Relaxed structures: Pnma NiGe(101) on P-3m1 ZrTe2(0001)

2 cells of NiGe(101) on 4 of ZrTe2(0001), with [010] along [1-100]; the film is strained by +1.6% and +0.8% in the plane and −0.7% along its normal. The learned potential PET-MAD placed the film on the substrate, for up to three pairs of terminations. DFT then relaxed up to 6 Å on each side of the interface, with the rest of the substrate held and the rest of the film rigid, and the same atoms of each slab alone.

The interface (24 Ge, 24 Ni, 16 Te and 8 Zr atoms), relaxed in r2SCAN+rVV10:
72
Lattice="0 6.9083 0 -7.977 0 0 0 0 35.84" pbc="T T F"
Te -5.989 1.147 6.611
Te -2.001 1.147 6.611
Te -3.995 4.601 6.611
Te -0.006 4.601 6.611
Zr -5.996 3.439 8.379
Zr -2.008 3.439 8.379
Zr -4.002 6.893 8.379
Zr -0.013 6.893 8.379
Te -4 2.299 10.141
Te -0.012 2.299 10.141
Te -5.995 5.753 10.141
Te -2.006 5.753 10.141
Te -1.99 1.201 13.332
Te -3.981 4.63 13.345
Te -6.031 1.259 13.37
Te -7.918 4.722 13.374
Zr -4.018 0.039 15.016
Zr -1.931 3.524 15.027
Zr -0.016 0.106 15.151
Zr -5.984 3.53 15.152
Te -3.837 2.31 16.791
Te -2.106 5.771 16.856
Te -6.067 5.895 16.938
Te -7.878 2.408 17.037
Ni -7.049 0.502 19.103
Ni -7.063 3.859 19.146
Ni -3.115 2.229 19.256
Ge -4.715 3.988 19.323
Ni -3.033 5.676 19.255
Ge -4.699 0.475 19.351
Ge -1.448 0.504 19.75
Ge -1.454 3.94 19.769
Ge -7.417 5.657 20.623
Ge -7.357 2.177 20.718
Ge -4.138 2.212 21.395
Ge -4.106 5.657 21.402
Ni -5.819 0.447 21.501
Ni -1.763 2.211 21.485
Ni -5.825 3.949 21.489
Ni -1.763 5.677 21.497
Ni -3.489 0.485 22.959
Ni -7.44 2.208 23.019
Ni -3.484 3.925 22.958
Ni -7.444 5.665 22.969
Ge -1.139 0.485 23.072
Ge -1.136 3.943 23.067
Ge -5.888 0.474 23.789
Ge -5.888 3.941 23.783
Ge -3.755 2.207 24.574
Ge -3.755 5.661 24.574
Ni -2.189 0.481 25.315
Ge -0.512 2.207 25.29
Ni -2.189 3.935 25.315
Ge -0.512 5.661 25.29
Ni -6.144 2.205 25.381
Ni -6.144 5.66 25.381
Ni -7.926 0.481 26.847
Ni -7.926 3.935 26.847
Ni -3.911 2.206 26.86
Ni -3.911 5.66 26.86
Ge -5.547 0.478 26.988
Ge -5.547 3.932 26.988
Ge -2.307 0.48 27.634
Ge -2.307 3.934 27.634
Ge -0.23 2.208 28.648
Ge -0.23 5.662 28.648
Ni -6.555 0.481 29.06
Ni -2.57 2.208 29.098
Ni -6.555 3.935 29.06
Ni -2.57 5.662 29.098
Ge -4.911 2.209 29.226
Ge -4.911 5.663 29.226

The strained slab of Pnma NiGe(101) alone (24 Ge and 24 Ni atoms), relaxed in r2SCAN+rVV10:
48
Lattice="0 6.9083 0 -7.977 0 0 0 0 24" pbc="T T F"
Ge -4.806 0.527 6.951
Ge -4.808 3.981 6.95
Ni -7.135 0.527 7.083
Ni -3.166 2.256 7.104
Ni -7.136 3.981 7.084
Ni -3.166 5.707 7.104
Ge -1.516 0.527 7.573
Ge -1.515 3.981 7.574
Ge -7.427 2.254 8.533
Ge -7.427 5.708 8.533
Ge -4.161 2.254 9.195
Ge -4.161 5.708 9.194
Ni -5.801 0.527 9.324
Ni -1.808 2.253 9.337
Ni -5.802 3.981 9.324
Ni -1.808 5.709 9.337
Ni -3.509 0.527 10.789
Ni -3.509 3.981 10.789
Ge -1.157 0.527 10.903
Ni -7.454 2.254 10.852
Ge -1.157 3.981 10.902
Ni -7.454 5.708 10.852
Ge -5.904 0.526 11.61
Ge -5.904 3.981 11.61
Ge -3.769 2.255 12.403
Ge -3.769 5.709 12.403
Ni -2.204 0.528 13.144
Ge -0.526 2.254 13.119
Ni -2.204 3.983 13.144
Ge -0.526 5.708 13.119
Ni -6.158 2.253 13.209
Ni -6.158 5.707 13.209
Ni -7.94 0.528 14.676
Ni -3.925 2.253 14.689
Ni -7.94 3.983 14.676
Ni -3.925 5.708 14.689
Ge -5.561 0.526 14.816
Ge -5.561 3.98 14.816
Ge -2.321 0.528 15.463
Ge -2.321 3.982 15.463
Ge -0.244 2.255 16.477
Ge -0.244 5.709 16.477
Ni -6.569 0.528 16.889
Ni -2.584 2.256 16.927
Ni -6.569 3.983 16.889
Ni -2.584 5.71 16.927
Ge -4.925 2.257 17.055
Ge -4.925 5.711 17.055

The interface (24 Ge, 24 Ni, 16 Te and 8 Zr atoms), relaxed in r2SCAN+rVV10:
72
Lattice="0 6.9083 0 -7.977 0 0 0 0 38.4" pbc="T T F"
Te -5.989 1.147 7.591
Te -2.001 1.147 7.591
Te -3.995 4.601 7.591
Te -0.006 4.601 7.591
Zr -5.996 3.439 9.359
Zr -2.008 3.439 9.359
Zr -4.002 6.893 9.359
Zr -0.013 6.893 9.359
Te -4 2.299 11.121
Te -0.012 2.299 11.121
Te -5.995 5.753 11.121
Te -2.006 5.753 11.121
Te -6.02 1.234 14.294
Te -2.02 1.251 14.277
Te -4.006 4.649 14.336
Te -0.017 4.685 14.34
Zr -4 0.071 16.012
Zr -0.05 0.124 16.04
Zr -6.01 3.486 16.076
Zr -1.998 3.512 16.088
Te -3.98 2.307 17.849
Te -6.037 5.886 17.781
Te -2.015 5.856 17.845
Te -0.033 2.386 17.951
Ge -5.824 3.674 20.112
Ge -5.342 0.016 20.319
Ni -4.104 2.042 20.536
Ge -2.571 6.739 20.625
Ni -7.935 2.899 20.673
Ge -2.218 3.391 20.799
Ni -4.084 4.894 20.949
Ni -0.195 6.747 21.064
Ni -1.879 1.47 22.227
Ge -7.632 4.812 22.253
Ni -5.824 3.256 22.412
Ni -1.927 5.136 22.351
Ge -7.447 1.466 22.479
Ni -5.944 6.438 22.477
Ge -4.299 1.474 22.915
Ge -4.233 4.932 23.216
Ge -2.158 3.215 23.879
Ge -2.158 6.772 23.974
Ge -6.87 3.229 24.604
Ge -6.924 6.663 24.64
Ni -0.571 1.534 24.703
Ni -4.521 3.148 24.715
Ni -0.6 4.915 24.679
Ni -4.552 6.734 24.696
Ni -6.281 1.49 26.183
Ni -6.281 4.944 26.183
Ge -3.93 1.488 26.307
Ni -2.26 3.216 26.252
Ge -3.93 4.942 26.307
Ni -2.26 6.67 26.252
Ge -0.694 1.489 27.002
Ge -0.694 4.943 27.002
Ge -6.547 3.217 27.818
Ge -6.547 6.672 27.818
Ni -4.982 1.491 28.496
Ge -3.295 3.216 28.521
Ni -4.982 4.945 28.496
Ge -3.295 6.67 28.521
Ni -0.921 3.217 28.645
Ni -0.921 6.671 28.645
Ni -2.61 1.489 29.918
Ni -2.61 4.943 29.918
Ni -6.531 3.216 30.105
Ni -6.531 6.67 30.105
Ge -0.25 1.488 30.223
Ge -0.25 4.942 30.223
Ge -4.865 1.484 30.825
Ge -4.865 4.939 30.825

The strained slab of Pnma NiGe(101) alone (24 Ge and 24 Ni atoms), relaxed in r2SCAN+rVV10:
48
Lattice="0 6.9083 0 -7.977 0 0 0 0 24" pbc="T T F"
Ge -6.065 3.255 6.628
Ge -5.991 6.709 6.638
Ge -2.639 3.263 7.205
Ge -2.73 6.716 7.21
Ni -4.38 1.609 7.383
Ni -4.381 4.914 7.383
Ni -0.311 3.265 7.542
Ni -0.326 6.718 7.529
Ni -1.994 1.521 8.808
Ni -1.994 5.006 8.808
Ge -7.614 1.53 8.929
Ge -7.614 5 8.93
Ni -5.931 3.266 8.972
Ni -5.92 6.72 8.968
Ge -4.334 1.54 9.656
Ge -4.334 4.991 9.656
Ge -2.22 3.264 10.45
Ge -2.222 6.719 10.462
Ni -0.664 1.541 11.24
Ge -6.968 3.266 11.153
Ni -0.664 4.991 11.24
Ge -6.97 6.721 11.154
Ni -4.614 3.266 11.27
Ni -4.615 6.719 11.27
Ni -6.354 1.54 12.729
Ni -6.354 4.994 12.729
Ni -2.333 3.266 12.797
Ni -2.333 6.72 12.797
Ge -4.003 1.537 12.853
Ge -4.003 4.992 12.853
Ge -0.767 1.539 13.547
Ge -0.767 4.993 13.547
Ge -6.62 3.267 14.364
Ge -6.62 6.722 14.364
Ni -5.055 1.541 15.042
Ni -5.055 4.995 15.042
Ge -3.368 3.266 15.066
Ge -3.368 6.72 15.066
Ni -0.994 3.267 15.19
Ni -0.994 6.721 15.19
Ni -2.683 1.539 16.463
Ni -2.683 4.993 16.463
Ni -6.604 3.265 16.65
Ni -6.604 6.72 16.65
Ge -0.323 1.538 16.769
Ge -0.323 4.992 16.769
Ge -4.939 1.534 17.371
Ge -4.939 4.988 17.371
